Relaxed structures from a DFT study of interstitial H near the interface of HfO2 on Si(001)

They can include metastable forms and reference structures, such as a clean host or a free molecule. Learned potentials proposed many of the starting structures, and made any amorphous part.

A periodic cell (H5Hf39O90Si104, charge +1), relaxed in r2SCAN:
238
Lattice="10.8885 0 0 0 10.8885 0 -0.3885 -0.5417 31.6355" pbc="T T T"
O 1.336 9.34 0.158
O 1.207 4.14 0.268
Si 7.649 8.368 0.379
Si 0.169 10.472 0.406
Si 5.368 10.696 0.424
Si 2.419 3.062 0.534
Si 7.457 3.169 0.722
Si 5.838 4.962 0.721
Si -0.004 5.178 0.652
Si 2.4 8.208 0.675
Si 1.25 1.304 1.672
Si 9.335 9.465 1.688
Si 6.549 1.325 1.828
Si 9.316 4.011 1.915
Si 3.986 4.093 1.922
Si 6.708 6.782 1.89
Si 3.938 9.485 1.869
Si 1.155 6.736 1.963
Si 8.024 -0.03 3.098
Si 10.739 2.59 3.135
Si 2.564 0.002 3.163
Si 5.294 8.112 3.217
Si 10.64 8.14 3.191
Si 5.232 2.644 3.27
Si 2.6 5.432 3.264
Si 8.066 5.457 3.283
Si 9.367 1.291 4.528
Si 1.203 4.004 4.516
Si 1.169 9.511 4.506
Si 6.677 9.505 4.513
Si 3.889 1.301 4.611
Si 6.641 4.05 4.559
Si 3.926 6.793 4.612
Si 9.396 6.791 4.641
Si 5.304 -0.054 5.903
Si 10.712 -0.049 5.908
Si 2.539 2.681 5.932
Si 8.018 2.677 5.891
Si 5.284 5.404 5.936
Si 10.771 5.387 5.913
Si 2.531 8.158 5.905
Si 8 8.157 5.926
Si 1.177 1.321 7.269
Si 6.653 1.319 7.27
Si 3.914 4.039 7.29
Si 9.38 4.041 7.251
Si 1.215 6.762 7.289
Si 6.648 6.785 7.271
Si 3.923 9.49 7.256
Si 9.364 9.491 7.295
Si 2.563 -0.032 8.598
Si 5.29 2.678 8.636
Si 10.726 2.691 8.626
Si 8.028 5.42 8.596
Si 5.268 8.123 8.623
Si 10.721 8.117 8.642
Si 8.002 -0.038 8.652
Si 2.569 5.401 8.66
Si 3.898 1.316 9.983
Si 9.376 1.34 9.986
Si 1.187 4.038 10.014
Si 6.671 4.076 9.953
Si 9.366 6.748 10.009
Si 3.948 6.754 10.005
Si 1.222 9.493 9.961
Si 6.616 9.479 9.997
Si -0.125 -0.02 11.312
Si 5.242 -0.041 11.347
Si 8.039 2.746 11.313
Si 2.567 8.121 11.318
Si 7.957 8.081 11.346
Si 2.553 2.67 11.368
Si 5.321 5.391 11.358
Si 10.733 5.401 11.391
Si 6.614 1.415 12.589
Si 9.368 9.486 12.573
Si 3.942 4.029 12.699
Si 1.251 6.768 12.708
Si 3.906 9.441 12.718
Si 1.199 1.319 12.759
Si 9.373 4.052 12.779
Si 6.639 6.717 12.793
Si 8.012 0.047 13.796
Si 10.695 8.138 13.952
Si 2.517 -0.119 14.094
Si 5.319 2.715 14.084
Si 2.683 5.436 14.076
Si 5.237 8.088 14.114
Si -0.135 2.698 14.153
Si 8.004 5.359 14.201
Si 6.71 9.586 15.129
Si 4.115 1.089 15.318
Si 9.238 1.317 15.316
Si 1.231 4.188 15.443
Si 9.452 6.779 15.411
Si 1.116 9.411 15.432
Si 6.601 4.023 15.619
Si 3.939 6.761 15.625
H 3.206 2.01 16.202
Si 8.113 8.35 16.446
Si 10.333 -0.281 16.573
Si 0.309 5.92 16.738
Si 1.996 7.633 16.67
Si 5.6 -0.063 16.761
Si 7.681 2.293 16.803
Si 2.681 3.295 17.051
Si 5.17 5.273 17.09
O 9.185 9.489 17.203
O 6.622 1.11 17.327
O 6.968 7.662 17.327
O 3.994 4.122 17.526
O 10.6 0.428 18.033
H 8.376 2.828 17.998
O 5.002 9.88 17.959
H 2.196 8.068 18.069
O 0.011 5.389 18.232
O 2.291 2.444 18.342
O 5.736 5.776 18.537
Hf 5.98 7.996 19.061
Hf 9.232 10.232 19.325
O 7.727 8.979 19.406
Hf 0.985 1.394 19.52
O 1.678 10.302 19.549
O 3.913 7.886 19.59
Hf 3.679 9.997 19.73
O 10.564 2.836 19.801
O 8.586 6.147 19.846
O 8.088 0.902 19.891
O 4.336 1.063 19.921
O 5.985 3.019 20.041
Hf 10.116 4.859 19.994
Hf 3.963 3.166 20.296
O 10.123 8.748 20.315
O 2.495 4.558 20.512
Hf 6.843 4.954 20.479
O 5.502 9.721 20.62
O 8.514 3.782 20.697
O 10.49 0.381 20.802
Hf 6.252 0.882 20.788
O 6.53 7.124 20.763
O 2.099 1.97 21.098
O 4.829 5.057 21.085
Hf 3.345 6.617 21.165
Hf 8.394 7.859 21.192
Hf 9.205 2.008 21.416
Hf 0.865 9.576 21.502
O 0.354 5.285 21.558
O 1.532 7.647 21.593
O 2.959 10.067 21.647
O 7.642 9.9 21.885
O 7.301 1.936 22.199
O 4.074 2.867 22.291
Hf 1.66 3.823 22.322
O 4.432 7.675 22.345
O 9.149 6.36 22.423
O 6.916 4.945 22.52
O -0.22 2.834 22.575
O 5.241 0.451 22.651
Hf 3.194 0.854 22.788
Hf 5.711 9.118 22.779
O 10.201 8.748 22.863
O 3.046 5.44 22.956
Hf 0.17 6.774 23.022
O 1.091 -0.225 23.266
Hf 5.034 4.542 23.266
O 7.435 7.976 23.257
O 9.233 0.781 23.402
O 2.044 2.271 23.705
Hf 8.633 9.768 23.736
Hf 7.857 6.021 24.039
Hf 0.214 1.489 24.114
Hf 6.79 1.496 24.121
O 0.873 5.049 24.075
O 6.009 3.263 24.438
O 1.647 7.741 24.359
O 6.697 10.362 24.436
O 3.306 -0.25 24.52
O 5.747 6.012 24.53
O 4.983 8.608 24.769
O 9.946 6.668 24.852
Hf 2.631 6.007 24.977
O 3.685 4.257 25.114
O 8.563 4.432 25.229
Hf 1.664 9.578 25.304
O 5.135 1.341 25.6
O 0.266 2.872 25.56
O 8.887 9.629 25.719
O 0.731 0.406 25.81
O 8.013 1.523 25.774
Hf 10.531 4.814 25.791
O 7.668 7.061 25.855
Hf 4.788 10.283 25.927
Hf 5.692 7.272 26.119
Hf 4.402 3.004 26.431
O 3.677 6.852 26.503
O 1.426 5.678 26.567
Hf 9.423 7.782 26.595
O 0.365 8.711 26.755
O 3.063 9.498 26.812
Hf 7.814 3.3 26.864
O 5.958 4.203 26.911
O 6.244 9.211 27.063
Hf 8.028 -0.125 27.329
Hf 0.497 1.837 27.383
O 2.526 2.706 27.357
O 9.791 3.394 27.373
O 9.905 6.002 27.525
O 9.834 0.51 27.883
O 4.507 0.334 27.957
O 7.104 1.706 28.022
Hf 2.36 6.689 28.146
O 6.141 6.745 28.123
O 8.91 8.912 28.231
O 1.448 0.234 28.566
O 3.697 5.3 28.688
Hf -0.054 9.734 28.712
O 4.752 2.961 28.772
O 7.844 4.33 28.756
Hf 3.138 9.946 28.845
Hf 5.879 4.903 28.894
Hf 10.11 4.638 29.037
O 1.654 8.481 29.026
O 0.55 2.99 29.107
O 6.949 -0.434 29.206
Hf 2.526 3.635 29.169
O 1.22 5.385 29.197
O 4.384 8.434 29.238
Hf 6.372 8.488 29.195
Hf 5.653 1.177 29.295
O 7.5 7.346 30.487
O 10.215 10.251 30.53
O 4.427 -0.047 30.646
O 2.8 2.422 30.74
O 5.365 4.865 30.806
H 7.276 2.293 30.876
O 9.782 5.125 30.927
H 2.663 6.989 31.155
O 6.096 9.005 31.57

A periodic cell (H5Hf39O90Si104, charge +1), relaxed in r2SCAN:
238
Lattice="10.8885 0 0 0 10.8885 0 -0.3885 -0.5417 31.6355" pbc="T T T"
O 1.323 9.346 0.146
O 1.204 4.151 0.248
Si 7.64 8.367 0.381
Si 0.158 10.478 0.407
Si 5.353 10.692 0.418
Si 2.405 3.063 0.54
Si 10.873 5.181 0.646
Si 7.441 3.171 0.722
Si 5.825 4.966 0.726
Si 2.384 8.213 0.675
Si 1.235 1.309 1.677
Si 9.322 9.47 1.688
Si 6.533 1.325 1.823
Si 9.306 4.013 1.91
Si 3.971 4.098 1.923
Si 6.696 6.786 1.893
Si 3.924 9.488 1.869
Si 1.139 6.74 1.96
Si 8.01 -0.026 3.099
Si 10.725 2.596 3.139
Si 2.554 0.008 3.167
Si 5.282 8.117 3.22
Si 10.627 8.145 3.192
Si 5.219 2.647 3.27
Si 2.585 5.437 3.264
Si 8.056 5.46 3.284
Si 9.352 1.295 4.531
Si 1.19 4.01 4.521
Si 1.157 9.516 4.508
Si 6.665 9.51 4.518
Si 3.877 1.308 4.618
Si 6.63 4.053 4.56
Si 3.912 6.798 4.614
Si 9.385 6.796 4.644
Si 5.293 -0.048 5.909
Si 10.7 -0.044 5.911
Si 2.527 2.689 5.94
Si 8.005 2.682 5.896
Si 5.271 5.408 5.938
Si 10.76 5.394 5.919
Si 2.519 8.164 5.909
Si 7.989 8.162 5.932
Si 1.163 1.326 7.275
Si 6.641 1.325 7.278
Si 3.903 4.049 7.299
Si 9.369 4.045 7.255
Si 1.205 6.769 7.295
Si 6.635 6.789 7.276
Si 3.911 9.496 7.262
Si 9.354 9.498 7.302
Si 2.552 -0.026 8.606
Si 5.276 2.683 8.645
Si 10.714 2.698 8.633
Si 8.015 5.423 8.6
Si 5.257 8.13 8.629
Si 10.713 8.125 8.649
Si 7.993 -0.03 8.66
Si 2.56 5.416 8.673
Si 3.884 1.322 9.994
Si 9.364 1.349 9.998
Si 1.181 4.043 10.02
Si 6.66 4.078 9.962
Si 3.94 6.772 10.024
Si 9.355 6.752 10.007
Si 1.216 9.498 9.974
Si 6.603 9.488 10.004
Si -0.129 -0.008 11.321
Si 8.021 2.748 11.331
Si 2.57 8.148 11.349
Si 7.946 8.085 11.344
Si 5.231 -0.033 11.359
Si 2.541 2.677 11.383
Si 5.308 5.391 11.365
Si 10.722 5.409 11.389
Si 6.584 1.428 12.612
Si 9.355 9.493 12.566
Si 3.939 4.029 12.715
Si 1.247 6.768 12.705
Si 1.184 1.329 12.78
Si 9.364 4.061 12.78
Si 6.629 6.722 12.792
Si 3.89 9.49 12.764
Si 7.992 0.045 13.791
Si 10.696 8.151 13.931
Si 5.282 2.698 14.124
Si 2.645 5.411 14.081
Si 5.225 8.085 14.115
Si 2.547 -0.025 14.159
Si -0.14 2.728 14.163
Si 8 5.367 14.199
Si 6.71 9.569 15.132
Si 9.216 1.325 15.301
Si 9.494 6.759 15.388
Si 1.13 9.43 15.393
Si 3.966 1.295 15.539
Si 1.311 4.083 15.507
Si 6.595 4.028 15.614
Si 3.926 6.737 15.608
Si 8.167 8.345 16.416
Si 10.36 -0.259 16.527
Si 1.992 7.635 16.628
Si 5.546 -0.06 16.706
Si 0.359 5.871 16.704
Si 7.647 2.279 16.803
Si 2.925 2.967 16.869
Si 5.132 5.234 17.085
O 9.227 9.495 17.189
O 6.57 1.1 17.354
O 7.072 7.667 17.366
O 4.007 4.062 17.529
O 10.634 0.456 17.995
H 8.359 2.797 17.995
H 2.163 8.089 18.028
O 4.991 9.857 17.952
O 0.007 5.442 18.227
O 2.407 2.295 18.273
O 5.693 5.843 18.51
H 5.013 1.309 18.891
Hf 5.989 7.987 19.007
Hf 9.291 10.231 19.26
Hf 1.039 1.416 19.45
O 7.691 9.08 19.43
O 1.676 10.286 19.512
O 3.867 7.839 19.572
O 4.577 1.047 19.723
Hf 3.636 9.852 19.661
O 10.635 2.871 19.811
O 5.949 3.251 19.78
O 8.606 6.198 19.843
O 8.157 0.908 19.867
Hf 10.136 4.888 19.959
Hf 4.013 3.265 20.272
O 10.117 8.756 20.3
Hf 6.829 4.985 20.422
O 2.496 4.589 20.494
O 8.521 3.804 20.645
O 6.525 7.146 20.73
O 5.412 9.611 20.65
O 10.52 0.399 20.769
Hf 6.445 0.539 20.882
O 2.202 1.955 21.035
O 4.821 5.093 21.106
Hf 3.289 6.588 21.16
Hf 8.394 7.845 21.154
Hf 9.226 2.045 21.36
O 0.358 5.31 21.545
Hf 0.853 9.614 21.485
O 1.521 7.68 21.594
O 2.965 10.128 21.582
O 7.555 9.964 21.899
O 7.304 1.895 22.145
O 4.155 2.848 22.254
Hf 1.643 3.821 22.291
O 9.146 6.383 22.421
O 4.376 7.629 22.369
O 6.918 4.961 22.491
O 5.235 0.404 22.64
O -0.219 2.836 22.563
Hf 3.204 0.861 22.788
Hf 5.637 9.042 22.843
O 10.176 8.777 22.853
O 3.026 5.4 22.951
Hf 0.165 6.793 23.023
O 1.109 -0.211 23.245
O 7.415 7.995 23.225
Hf 5.051 4.536 23.259
O 9.228 0.765 23.395
O 2.045 2.287 23.668
Hf 8.606 9.765 23.758
Hf 7.85 6.019 24.024
Hf 0.211 1.483 24.097
Hf 6.788 1.502 24.098
O 0.857 5.048 24.06
O 6.092 3.285 24.405
O 1.65 7.731 24.358
O 3.314 -0.269 24.505
O 5.747 6.019 24.523
O 6.668 10.364 24.475
O 9.945 6.677 24.846
O 4.956 8.591 24.789
Hf 2.624 5.982 24.972
O 3.704 4.239 25.117
O 8.559 4.446 25.215
Hf 1.671 9.567 25.311
O 0.265 2.866 25.543
O 5.102 1.374 25.562
O 8.894 9.635 25.713
O 0.733 0.402 25.791
O 8.003 1.522 25.755
Hf 10.525 4.809 25.78
O 7.662 7.083 25.832
Hf 4.798 10.302 25.927
Hf 5.687 7.258 26.139
Hf 4.37 2.994 26.472
O 3.666 6.836 26.499
O 1.419 5.662 26.559
Hf 9.423 7.775 26.595
O 0.364 8.704 26.746
Hf 7.793 3.299 26.836
O 3.068 9.502 26.806
O 5.938 4.202 26.907
O 6.235 9.205 27.062
Hf 8.02 -0.127 27.327
O 9.774 3.388 27.349
Hf 0.481 1.833 27.374
O 2.501 2.708 27.372
O 9.892 5.997 27.514
O 4.504 0.346 27.942
O 9.825 0.507 27.873
O 7.089 1.702 28.002
Hf 2.351 6.682 28.146
O 6.14 6.738 28.128
O 8.906 8.913 28.222
O 1.441 0.232 28.551
O 7.834 4.32 28.74
O 3.681 5.289 28.689
Hf -0.06 9.735 28.718
O 4.744 2.957 28.776
Hf 3.136 9.947 28.843
Hf 5.869 4.893 28.9
Hf 10.08 4.628 29.03
O 1.65 8.483 29.017
O 0.519 2.984 29.1
O 6.944 -0.434 29.199
Hf 2.491 3.636 29.189
O 1.198 5.382 29.188
O 4.372 8.425 29.218
Hf 6.363 8.487 29.207
Hf 5.652 1.177 29.299
O 7.496 7.346 30.486
O 10.208 10.26 30.526
O 4.417 -0.059 30.625
O 2.782 2.412 30.739
O 5.361 4.868 30.805
H 7.243 2.298 30.867
O 9.769 5.121 30.916
H 2.647 6.996 31.151
O 6.08 9 31.55

A periodic cell (H5Hf39O90Si104, net moment 1 μB), relaxed in r2SCAN:
238
Lattice="10.8885 0 0 0 10.8885 0 -0.3885 -0.5417 31.6355" pbc="T T T"
O 1.34 9.346 0.158
O 1.2 4.143 0.273
Si 7.647 8.379 0.379
Si 0.168 10.475 0.398
Si 5.371 10.71 0.427
Si 2.414 3.068 0.536
Si 10.876 5.184 0.648
Si 7.457 3.174 0.729
Si 5.838 4.968 0.718
Si 2.403 8.215 0.68
Si 1.244 1.309 1.672
Si 9.335 9.472 1.689
Si 6.548 1.333 1.839
Si 9.313 4.02 1.921
Si 3.984 4.1 1.921
Si 6.705 6.79 1.889
Si 3.938 9.496 1.872
Si 1.15 6.742 1.962
Si 8.024 -0.024 3.105
Si 10.736 2.597 3.139
Si 2.56 0.01 3.168
Si 5.292 8.12 3.221
Si 10.638 8.147 3.194
Si 5.228 2.655 3.276
Si 2.596 5.438 3.264
Si 8.061 5.466 3.288
Si 9.365 1.298 4.535
Si 1.2 4.011 4.523
Si 1.166 9.518 4.511
Si 6.676 9.511 4.52
Si 3.884 1.311 4.619
Si 6.637 4.059 4.566
Si 3.921 6.801 4.616
Si 9.393 6.799 4.647
Si 5.301 -0.045 5.91
Si 10.71 -0.043 5.916
Si 2.535 2.691 5.945
Si 8.014 2.684 5.898
Si 5.279 5.412 5.944
Si 10.767 5.395 5.921
Si 2.527 8.165 5.911
Si 7.997 8.164 5.938
Si 1.171 1.326 7.28
Si 6.651 1.326 7.281
Si 9.376 4.047 7.259
Si 3.911 4.051 7.304
Si 1.212 6.771 7.298
Si 6.642 6.791 7.282
Si 3.917 9.5 7.262
Si 9.362 9.499 7.308
Si 2.559 -0.025 8.611
Si 5.286 2.684 8.649
Si 10.719 2.696 8.637
Si 8.022 5.424 8.606
Si 5.262 8.135 8.629
Si 8.001 -0.03 8.666
Si 2.566 5.416 8.676
Si 10.721 8.126 8.656
Si 3.894 1.321 9.998
Si 9.373 1.345 10.008
Si 1.186 4.04 10.02
Si 6.667 4.078 9.971
Si 3.941 6.78 10.024
Si 9.361 6.752 10.015
Si 1.222 9.5 9.981
Si 6.607 9.489 10.006
Si -0.118 -0.01 11.336
Si 8.029 2.748 11.34
Si 7.947 8.087 11.346
Si 5.235 -0.037 11.366
Si 2.549 2.676 11.382
Si 5.317 5.405 11.363
Si 10.73 5.402 11.392
Si 2.571 8.15 11.357
Si 6.584 1.421 12.625
Si 9.352 9.492 12.572
Si 3.931 4.048 12.707
Si 1.244 6.766 12.711
Si 1.209 1.328 12.791
Si 9.378 4.053 12.79
Si 6.633 6.726 12.801
Si 3.9 9.483 12.774
Si 8.001 0.049 13.808
Si 10.665 8.119 13.932
Si 5.308 2.759 14.081
Si 2.656 5.428 14.092
Si 5.234 8.089 14.134
Si 2.531 -0.068 14.165
Si -0.111 2.726 14.173
Si 8.004 5.36 14.194
Si 6.699 9.595 15.146
Si 9.255 1.318 15.305
Si 9.472 6.751 15.405
Si 1.093 9.387 15.376
Si 1.327 4.104 15.511
Si 6.605 4.024 15.606
Si 3.934 6.742 15.634
Si 3.603 0.951 16.026
Si 8.129 8.337 16.429
Si 1.986 7.632 16.645
Si 10.343 10.592 16.553
Si 0.346 5.869 16.721
Si 5.589 -0.066 16.792
Si 7.688 2.288 16.782
Si 2.895 3.017 16.957
H 2.735 0.214 17.065
Si 5.174 5.232 17.093
O 9.191 9.481 17.197
O 6.64 1.106 17.313
O 7.008 7.626 17.323
O 4.069 4.047 17.539
O 10.613 0.418 18.014
H 8.379 2.838 17.974
H 2.17 8.101 18.038
O 5.13 9.816 18.021
O -0.012 5.413 18.227
O 2.345 2.524 18.422
O 5.752 5.765 18.531
Hf 5.994 7.99 19.028
Hf 9.235 10.23 19.31
O 7.732 8.972 19.407
Hf 1.004 1.403 19.469
O 3.916 7.884 19.58
O 1.671 10.298 19.565
Hf 3.684 9.994 19.701
O 10.564 2.828 19.788
O 8.579 6.148 19.85
O 8.076 0.892 19.879
O 4.319 1.063 19.893
O 5.957 3.015 20.033
Hf 10.111 4.855 19.973
Hf 3.915 3.178 20.201
O 10.122 8.747 20.31
O 2.474 4.582 20.512
Hf 6.828 4.96 20.451
O 5.485 9.741 20.646
O 8.499 3.774 20.654
O 10.485 0.382 20.783
Hf 6.233 0.916 20.765
O 6.522 7.133 20.762
O 2.077 1.966 21.088
O 4.813 5.066 21.051
Hf 3.339 6.623 21.143
Hf 8.385 7.857 21.181
Hf 9.208 2.007 21.382
Hf 0.866 9.584 21.481
O 0.334 5.279 21.553
O 1.522 7.648 21.586
O 2.963 10.074 21.636
O 7.64 9.888 21.886
O 7.308 1.945 22.18
O 4.035 2.888 22.24
Hf 1.66 3.82 22.302
O 4.422 7.673 22.339
O 9.136 6.356 22.425
O 6.9 4.944 22.498
O 5.242 0.49 22.646
O -0.228 2.829 22.564
Hf 5.702 9.12 22.749
Hf 3.195 0.874 22.752
O 3.039 5.444 22.945
O 10.189 8.743 22.861
Hf 0.16 6.773 23.005
Hf 5.015 4.533 23.223
O 1.08 -0.236 23.264
O 7.417 7.969 23.26
O 9.219 0.776 23.402
O 2.039 2.266 23.696
Hf 8.624 9.761 23.722
Hf 7.836 6.015 24.022
Hf 0.207 1.486 24.094
Hf 6.787 1.495 24.091
O 0.867 5.048 24.066
O 5.987 3.252 24.403
O 1.64 7.738 24.353
O 6.673 10.363 24.429
O 3.304 -0.245 24.501
O 5.727 5.998 24.518
O 9.938 6.663 24.846
O 4.968 8.597 24.76
Hf 2.623 6.001 24.956
O 3.666 4.246 25.097
O 8.55 4.424 25.217
Hf 1.663 9.584 25.271
O 0.251 2.866 25.547
O 5.134 1.342 25.597
O 8.864 9.621 25.713
O 0.726 0.405 25.8
O 7.997 1.518 25.768
Hf 10.519 4.811 25.774
O 7.655 7.044 25.852
Hf 4.791 10.28 25.897
Hf 5.678 7.262 26.099
Hf 4.386 2.999 26.411
O 3.665 6.838 26.498
O 1.415 5.665 26.554
Hf 9.411 7.777 26.577
O 0.353 8.714 26.739
Hf 7.802 3.293 26.849
O 3.06 9.493 26.792
O 5.944 4.192 26.898
O 6.238 9.207 27.054
Hf 8.015 -0.127 27.315
O 2.512 2.699 27.347
Hf 0.484 1.832 27.366
O 9.778 3.387 27.364
O 9.898 5.997 27.517
O 4.501 0.331 27.944
O 9.826 0.501 27.871
O 7.102 1.708 28.024
Hf 2.336 6.672 28.125
O 6.121 6.739 28.116
O 8.901 8.903 28.224
O 1.441 0.226 28.556
O 7.831 4.331 28.746
O 3.68 5.295 28.687
Hf -0.063 9.726 28.692
O 4.738 2.958 28.769
Hf 3.13 9.935 28.809
Hf 5.863 4.895 28.881
Hf 10.093 4.63 29.024
O 1.65 8.468 29.006
O 0.536 2.98 29.098
O 6.943 -0.436 29.196
Hf 2.511 3.625 29.159
O 1.204 5.373 29.19
Hf 6.376 8.485 29.179
Hf 5.641 1.172 29.281
O 4.394 8.456 29.254
O 7.498 7.356 30.489
O 10.214 10.241 30.52
O 4.438 -0.024 30.655
O 2.787 2.426 30.739
O 5.369 4.865 30.8
H 7.28 2.293 30.886
O 9.774 5.119 30.921
H 2.666 6.994 31.161
O 6.1 9.019 31.582

A periodic cell (H5Hf39O90Si104, charge +1), relaxed in r2SCAN:
238
Lattice="10.8885 0 0 0 10.8885 0 -0.3885 -0.5417 31.6355" pbc="T T T"
O 1.319 9.335 0.146
O 1.202 4.141 0.251
Si 7.634 8.359 0.37
Si 0.157 10.471 0.406
Si 5.349 10.687 0.417
Si 2.408 3.058 0.534
Si 7.44 3.162 0.719
Si 5.824 4.958 0.721
Si 10.876 5.174 0.651
Si 2.383 8.205 0.674
Si 1.238 1.3 1.673
Si 9.32 9.458 1.681
Si 6.533 1.316 1.821
Si 9.306 4.003 1.908
Si 3.973 4.088 1.922
Si 6.696 6.776 1.888
Si 3.923 9.479 1.868
Si 1.143 6.731 1.964
Si 8.009 -0.039 3.095
Si 10.726 2.584 3.136
Si 2.552 -0.002 3.166
Si 5.281 8.105 3.217
Si 10.625 8.134 3.189
Si 5.218 2.635 3.269
Si 2.587 5.425 3.265
Si 8.055 5.449 3.281
Si 9.354 1.281 4.527
Si 1.191 3.997 4.519
Si 1.156 9.503 4.507
Si 6.666 9.496 4.515
Si 3.877 1.294 4.616
Si 6.63 4.04 4.558
Si 3.914 6.785 4.614
Si 9.385 6.782 4.642
Si 5.293 -0.064 5.907
Si 10.699 -0.058 5.91
Si 2.527 2.674 5.939
Si 8.005 2.666 5.893
Si 5.272 5.393 5.939
Si 10.76 5.379 5.917
Si 2.518 8.149 5.907
Si 7.988 8.146 5.93
Si 1.164 1.31 7.274
Si 6.641 1.308 7.276
Si 3.903 4.032 7.299
Si 9.37 4.029 7.253
Si 1.205 6.752 7.294
Si 6.636 6.772 7.275
Si 3.912 9.479 7.26
Si 9.353 9.481 7.301
Si 2.552 -0.043 8.603
Si 5.276 2.663 8.644
Si 10.714 2.68 8.632
Si 8.016 5.405 8.599
Si 5.257 8.111 8.627
Si 10.713 8.107 8.649
Si 7.991 -0.049 8.66
Si 2.56 5.397 8.672
Si 3.885 1.3 9.996
Si 9.365 1.328 9.996
Si 1.181 4.023 10.019
Si 6.662 4.058 9.96
Si 9.356 6.731 10.009
Si 3.941 6.752 10.022
Si 1.217 9.48 9.971
Si 6.603 9.466 10.004
Si -0.128 -0.03 11.319
Si 8.021 2.726 11.329
Si 2.57 8.129 11.345
Si 7.946 8.063 11.345
Si 5.229 -0.06 11.362
Si 2.54 2.655 11.383
Si 5.309 5.37 11.362
Si 10.724 5.386 11.391
Si 6.584 1.403 12.608
Si 9.358 9.471 12.565
Si 3.938 4.009 12.711
Si 1.249 6.751 12.703
Si 1.185 1.303 12.781
Si 9.366 4.034 12.78
Si 6.628 6.699 12.792
Si 3.887 9.461 12.772
Si 7.995 0.023 13.788
Si 10.697 8.127 13.935
Si 5.275 2.667 14.115
Si 2.651 5.397 14.077
Si 5.223 8.053 14.124
Si 2.54 -0.056 14.165
Si -0.136 2.702 14.165
Si 8.001 5.341 14.195
Si 6.714 9.544 15.124
Si 9.226 1.291 15.305
Si 9.493 6.732 15.387
Si 1.125 9.399 15.409
Si 3.962 1.265 15.538
Si 1.317 4.073 15.495
Si 6.597 3.989 15.595
Si 3.93 6.7 15.63
Si 8.155 8.309 16.413
Si 10.342 10.584 16.545
Si 1.992 7.603 16.642
Si 5.549 -0.09 16.697
Si 0.355 5.845 16.709
Si 7.65 2.247 16.792
Si 2.916 2.944 16.855
Si 5.149 5.169 17.09
O 9.203 9.459 17.2
O 6.568 1.075 17.349
O 7.041 7.603 17.328
O 4.037 3.984 17.563
O 4.991 9.822 17.929
O 10.6 0.415 18.013
H 8.337 2.779 17.995
H 2.158 8.054 18.044
O 2.32 2.302 18.235
O -0.009 5.413 18.228
O 5.746 5.724 18.522
H 4.832 1.286 18.768
Hf 5.999 7.956 18.986
Hf 9.25 10.212 19.288
Hf 1.017 1.387 19.438
O 7.699 8.998 19.408
O 1.672 10.269 19.521
O 4.415 1.058 19.616
O 3.906 7.83 19.556
Hf 3.646 9.844 19.663
O 10.621 2.843 19.813
O 8.125 0.894 19.882
O 8.59 6.149 19.872
Hf 10.137 4.86 19.97
O 5.959 2.981 20.072
Hf 3.925 3.24 20.28
O 10.098 8.746 20.33
Hf 6.837 4.934 20.445
O 2.47 4.608 20.503
O 8.519 3.765 20.638
O 5.443 9.744 20.613
O 6.507 7.109 20.71
O 10.511 0.38 20.775
Hf 6.343 0.823 20.825
O 2.19 1.964 21.016
O 4.815 5.059 21.061
Hf 3.318 6.614 21.166
Hf 8.357 7.836 21.158
Hf 9.249 2.014 21.385
Hf 0.856 9.609 21.489
O 0.342 5.307 21.561
O 1.533 7.678 21.585
O 2.974 10.128 21.586
O 7.55 9.995 21.893
O 7.347 1.933 22.2
O 4.038 2.909 22.277
Hf 1.653 3.844 22.327
O 4.421 7.686 22.323
O 9.144 6.396 22.435
O 6.913 4.968 22.489
O 5.213 0.508 22.613
O -0.21 2.845 22.566
Hf 3.171 0.872 22.797
Hf 5.663 9.148 22.785
O 10.205 8.789 22.882
O 3.04 5.456 22.952
Hf 0.166 6.803 23.02
O 1.121 -0.188 23.24
O 7.404 8.006 23.202
Hf 5.035 4.56 23.252
O 9.258 0.768 23.389
O 2.027 2.296 23.69
Hf 8.605 9.777 23.719
Hf 7.849 6.036 24.029
Hf 0.204 1.497 24.116
Hf 6.789 1.523 24.12
O 0.87 5.063 24.068
O 6.024 3.288 24.401
O 1.652 7.752 24.353
O 6.649 10.391 24.438
O 3.318 -0.247 24.506
O 5.745 6.028 24.517
O 9.95 6.684 24.849
O 4.966 8.614 24.768
Hf 2.626 6.015 24.982
O 3.686 4.267 25.112
O 8.553 4.457 25.224
Hf 1.668 9.584 25.307
O 5.119 1.376 25.595
O 0.257 2.887 25.553
O 8.862 9.652 25.7
O 0.742 0.421 25.799
O 8.011 1.545 25.759
Hf 10.525 4.833 25.79
O 7.662 7.102 25.82
Hf 4.794 10.306 25.925
Hf 5.687 7.285 26.116
Hf 4.383 3.02 26.453
O 3.673 6.862 26.502
O 1.42 5.695 26.569
Hf 9.42 7.802 26.584
O 0.355 8.736 26.734
O 3.06 9.516 26.804
Hf 7.809 3.315 26.865
O 5.954 4.213 26.905
O 6.232 9.22 27.059
Hf 8.023 -0.117 27.329
Hf 0.49 1.854 27.381
O 2.513 2.723 27.365
O 9.788 3.417 27.365
O 9.892 6.025 27.519
O 9.829 0.528 27.872
O 4.504 0.344 27.953
O 7.098 1.711 28.013
O 6.142 6.752 28.113
Hf 2.372 6.706 28.156
O 8.91 8.934 28.216
O 1.443 0.249 28.557
O 3.696 5.301 28.683
Hf -0.061 9.752 28.714
O 4.751 2.967 28.767
O 7.839 4.337 28.753
Hf 3.131 9.962 28.846
Hf 5.875 4.911 28.898
Hf 10.105 4.658 29.037
O 1.639 8.499 29.013
O 0.538 3.005 29.103
O 6.939 -0.432 29.2
Hf 2.512 3.646 29.183
O 1.217 5.401 29.195
O 4.348 8.413 29.204
Hf 6.344 8.491 29.2
Hf 5.652 1.184 29.299
O 7.48 7.341 30.472
O 10.21 10.263 30.526
O 4.412 -0.065 30.626
O 2.791 2.418 30.735
O 5.356 4.865 30.802
H 7.244 2.287 30.865
O 9.777 5.131 30.924
H 2.646 6.989 31.149
O 6.072 8.992 31.546
